Relaxed structures from a DFT study of one Sn atom on free-standing monolayer 1H-MoSe2 with one Mo vacancy

They can include metastable forms and reference structures, such as a clean host or a free molecule. Learned potentials proposed many of the starting structures, and made any amorphous part.

A slab (Mo26Se54Sn), relaxed in r2SCAN+rVV10:
81
Lattice="14.8664 8.5831 0 -14.8664 8.5831 0 0 0 17" pbc="T T F"
Se -4.941 4.744 6.109
Se 1.642 4.733 6.147
Se -8.251 4.767 6.095
Se 4.941 4.751 6.108
Se 8.254 4.771 6.104
Se -9.899 7.634 6.136
Se -6.594 7.618 6.077
Se -3.289 7.628 6.078
Se -0.002 7.619 6.094
Se 3.288 7.631 6.077
Se 6.596 7.619 6.081
Se -8.277 10.493 6.107
Se -4.963 10.492 6.08
Se -1.641 10.517 6.094
Se 1.632 10.518 6.092
Se 4.962 10.491 6.077
Se 8.277 10.489 6.11
Se -3.317 13.361 6.142
Se 3.316 13.355 6.125
Se -1.643 4.724 6.151
Se 9.91 7.636 6.156
Se -11.599 10.467 6.198
Se 11.599 10.459 6.212
Se -0.008 13.448 6.181
Se 0.005 1.768 6.408
Se -13.211 7.67 6.377
Se 13.268 7.697 6.481
Mo -6.595 5.718 7.749
Mo -4.947 8.579 7.732
Mo -1.648 8.596 7.742
Mo 1.645 8.597 7.741
Mo 4.944 8.581 7.732
Mo 3.315 11.42 7.748
Mo 6.611 11.44 7.749
Mo 4.957 2.863 7.796
Mo -9.878 5.709 7.781
Mo -3.309 5.744 7.76
Mo -0.001 5.736 7.786
Mo 3.308 5.747 7.759
Mo 6.592 5.719 7.754
Mo 9.875 5.708 7.798
Mo -8.211 8.579 7.758
Mo 8.209 8.58 7.767
Mo -6.614 11.44 7.751
Mo -3.319 11.417 7.756
Mo 9.905 11.443 7.802
Mo -0.005 11.468 7.773
Mo 1.728 14.285 7.836
Mo -1.685 2.897 7.892
Mo 1.679 2.904 7.883
Mo -11.453 8.584 7.878
Mo 11.452 8.586 7.912
Mo -1.737 14.284 7.862
Se 8.219 4.746 9.427
Se -8.227 4.75 9.42
Se -4.96 4.791 9.427
Se 4.954 4.789 9.427
Se -6.566 7.622 9.408
Se 6.559 7.623 9.412
Se -3.301 7.656 9.403
Se -0.001 7.663 9.413
Se 3.298 7.659 9.402
Se -8.235 10.486 9.425
Se -4.97 10.466 9.405
Se -1.652 10.487 9.415
Se 1.649 10.49 9.41
Se 4.963 10.471 9.401
Se 8.226 10.489 9.43
Se 3.379 13.269 9.443
Se -3.351 1.94 9.528
Se -1.685 4.866 9.464
Se 1.684 4.866 9.463
Se -9.772 7.602 9.465
Se 9.759 7.601 9.484
Se -11.522 10.51 9.509
Se -3.387 13.26 9.462
Se 0.006 13.367 9.465
Se -0.001 2.292 9.737
Se -12.839 7.431 9.711
Se 12.814 7.418 9.764
Sn -0.002 17.131 10.923

A slab (Mo26Se54Sn), relaxed in r2SCAN+rVV10:
81
Lattice="14.8664 8.5831 0 -14.8664 8.5831 0 0 0 17" pbc="T T F"
Se -4.941 4.743 6.095
Se -8.27 4.775 6.096
Se -1.64 4.775 6.14
Se 4.945 4.753 6.111
Se -6.618 7.617 6.079
Se -3.3 7.634 6.08
Se 0.003 7.633 6.103
Se 3.299 7.645 6.081
Se 6.604 7.623 6.079
Se 9.908 7.616 6.132
Se -8.288 10.489 6.11
Se -4.973 10.484 6.079
Se -1.643 10.504 6.109
Se 1.641 10.513 6.11
Se 4.962 10.504 6.078
Se 8.29 10.493 6.094
Se -6.612 13.345 6.098
Se -3.305 13.34 6.143
Se -3.219 1.862 6.184
Se 3.259 1.891 6.212
Se 1.658 4.768 6.153
Se -9.956 7.643 6.153
Se -0.006 13.395 6.205
Se 3.273 13.379 6.151
Se -1.609 16.196 6.404
Se 1.524 16.281 6.414
Se 0.032 1.842 6.459
Mo -6.6 5.711 7.743
Mo -4.965 8.576 7.733
Mo 4.957 8.594 7.733
Mo 6.62 11.443 7.742
Mo -4.935 2.851 7.774
Mo 4.957 2.865 7.803
Mo -9.901 5.716 7.789
Mo -3.321 5.747 7.755
Mo 6.601 5.72 7.751
Mo 0.004 5.758 7.795
Mo 3.325 5.767 7.766
Mo 11.505 8.525 7.845
Mo -8.239 8.576 7.762
Mo -1.654 8.589 7.752
Mo 1.655 8.596 7.754
Mo 8.23 8.585 7.752
Mo -6.618 11.435 7.752
Mo -3.333 11.403 7.762
Mo -0.002 11.44 7.8
Mo 3.32 11.428 7.761
Mo -4.985 14.282 7.787
Mo -1.63 2.942 7.858
Mo 1.709 2.956 7.907
Mo -11.517 8.592 7.894
Mo -1.707 14.208 7.89
Mo 1.67 14.26 7.89
Se 8.224 4.748 9.423
Se -8.232 4.752 9.414
Se -4.96 4.769 9.415
Se 4.968 4.797 9.43
Se -6.587 7.612 9.404
Se 6.584 7.632 9.403
Se 9.797 7.605 9.45
Se -3.319 7.651 9.405
Se 0 7.672 9.427
Se 3.32 7.673 9.413
Se -8.239 10.482 9.428
Se -4.985 10.456 9.411
Se -1.67 10.468 9.428
Se 1.669 10.479 9.429
Se 4.982 10.48 9.404
Se 8.257 10.493 9.413
Se -1.69 4.883 9.459
Se 1.701 4.912 9.481
Se -9.812 7.609 9.466
Se -11.514 10.516 9.527
Se 11.573 10.48 9.468
Se -3.401 13.24 9.472
Se -0.003 13.301 9.518
Se 3.37 13.274 9.466
Se -12.883 7.437 9.742
Se -2.021 15.981 9.727
Se 0.015 2.354 9.754
Sn -0.033 0.019 10.922

A slab (Mo26Se54Sn), relaxed in r2SCAN+rVV10:
81
Lattice="14.8664 8.5831 0 -14.8664 8.5831 0 0 0 17" pbc="T T F"
Se 3.331 1.924 6.845
Se 0.013 2.07 6.829
Se 8.225 4.749 6.842
Se -8.236 4.759 6.845
Se -4.946 4.763 6.839
Se -1.659 4.84 6.811
Se 1.673 4.833 6.825
Se 4.947 4.78 6.843
Se 13.039 7.527 6.838
Se -13.069 7.56 6.83
Se -9.845 7.616 6.824
Se -6.586 7.614 6.832
Se -3.302 7.64 6.838
Se 6.579 7.627 6.836
Se 9.817 7.595 6.812
Se 0.003 7.655 6.846
Se 3.301 7.657 6.832
Se -8.254 10.478 6.843
Se -4.972 10.467 6.837
Se -1.657 10.492 6.837
Se 1.651 10.502 6.839
Se 4.965 10.487 6.838
Se 8.258 10.486 6.837
Se -3.381 13.287 6.812
Se 3.361 13.31 6.81
Se 11.576 10.48 6.868
Se -0.003 13.368 6.868
Sn 0.021 0.015 8.5
Mo 4.969 2.869 8.5
Mo -1.678 3.004 8.5
Mo 1.734 2.968 8.5
Mo -9.89 5.709 8.5
Mo -6.586 5.718 8.5
Mo -3.299 5.74 8.5
Mo -0.001 5.748 8.5
Mo 6.589 5.725 8.5
Mo 9.87 5.699 8.499
Mo 3.302 5.769 8.5
Mo 11.398 8.531 8.499
Mo -11.43 8.602 8.5
Mo -8.22 8.558 8.5
Mo -4.956 8.572 8.5
Mo -1.656 8.597 8.5
Mo 1.659 8.604 8.5
Mo 4.945 8.589 8.5
Mo 8.222 8.572 8.499
Mo -6.614 11.427 8.5
Mo -3.332 11.418 8.5
Mo -0.005 11.437 8.5
Mo 3.321 11.44 8.5
Mo 6.617 11.434 8.5
Mo 9.903 11.443 8.5
Mo -1.78 14.188 8.499
Mo 1.761 14.211 8.5
Se 11.575 10.48 10.131
Se -0.004 13.368 10.132
Se 3.332 1.924 10.154
Se 0.013 2.07 10.171
Se 8.225 4.749 10.157
Se -8.236 4.759 10.154
Se -4.946 4.763 10.161
Se -1.659 4.84 10.19
Se 1.673 4.833 10.176
Se 4.947 4.78 10.157
Se 13.039 7.528 10.161
Se -13.069 7.56 10.17
Se -9.846 7.615 10.175
Se -6.586 7.613 10.168
Se -3.302 7.64 10.161
Se 6.579 7.627 10.163
Se 9.817 7.595 10.187
Se 0.003 7.655 10.155
Se 3.301 7.657 10.168
Se -8.254 10.478 10.157
Se -4.972 10.468 10.163
Se -1.657 10.492 10.162
Se 1.651 10.502 10.161
Se 4.965 10.487 10.161
Se 8.258 10.486 10.162
Se -3.381 13.287 10.187
Se 3.362 13.31 10.189
